Relaxed surfaces of TlGe2PTe4 (R3m)

Miller indices refer to the conventional cell with roughly a = 4.2 Å, c = 43.8 Å. A slab's termination, or an adsorbate's site, needn't be the most stable one. Unless it was free, the lattice is the bulk crystal's, which may come from another functional.

A (0001) slab (4 Ge, 2 P, 8 Te and 2 Tl atoms), relaxed in r2SCAN with the first 6 atoms held:
16
Lattice="4.1594 0 0 0 7.2043 0 0 0 29.7933" pbc="T T F"
Te 0 0 13.705
Te 2.08 3.602 13.705
Ge 2.08 1.201 15.174
Ge 0 4.803 15.174
Te 0 2.401 17.31
Te 2.08 6.004 17.31
Tl 0 0.021 8.056
Te 0 4.76 10.113
Te 2.08 1.235 10.156
Ge 2.08 5.981 11.585
Ge 0 2.449 11.708
P 0 0.141 18.483
P 2.08 3.468 19.257
Te 2.08 1.148 20.427
Te 0 4.638 20.586
Tl 0 2.196 22.622

A (0001) slab (2 Ge, 1 P, 4 Te and 1 Tl atoms), relaxed in r2SCAN with the first 4 atoms held:
8
Lattice="4.1594 0 0 -2.0797 3.6022 0 0 0 26.9844" pbc="T T F"
Te 0 2.401 10.896
Ge 0 0 12.365
Te 2.08 1.201 14.501
P 0 2.401 15.924
Te 0 0 7.18
Ge 2.08 1.201 8.587
Te 0 0 17.627
Tl 2.08 1.201 19.699

A (01-18) slab (8 Ge, 4 P, 16 Te and 4 Tl atoms), relaxed in r2SCAN with the first 16 atoms held:
32
Lattice="4.1594 0 0 0 18.1446 0 0 0 24.196" pbc="T T F"
Te 2.08 3.956 10.256
P 0 1.933 10.409
Tl 0 6.48 10.416
Ge 0 11.363 10.632
Ge 0 15.787 10.562
Te 2.08 0.091 10.675
Te 2.08 13.905 10.803
Te 2.08 9.499 10.884
Te 0 2.049 13.312
P 2.08 0.026 13.465
Tl 2.08 4.573 13.472
Ge 2.08 13.88 13.618
Ge 2.08 9.456 13.688
Te 0 16.328 13.731
Te 0 7.592 13.94
Te 0 11.998 13.859
Te 0 6.005 7.319
Tl 2.08 8.422 7.437
Te 0 2.096 7.567
P 2.08 3.893 7.714
Te 0 11.644 7.843
Te 0 16.024 7.777
Ge 2.08 17.893 7.935
Ge 2.08 13.456 7.998
Te 2.08 0.219 16.082
P 0 16.092 16.264
Ge 0 11.739 16.625
Te 2.08 14.392 16.553
Tl 0 2.653 16.746
Te 2.08 5.4 16.657
Ge 0 7.251 16.656
Te 2.08 9.973 16.839
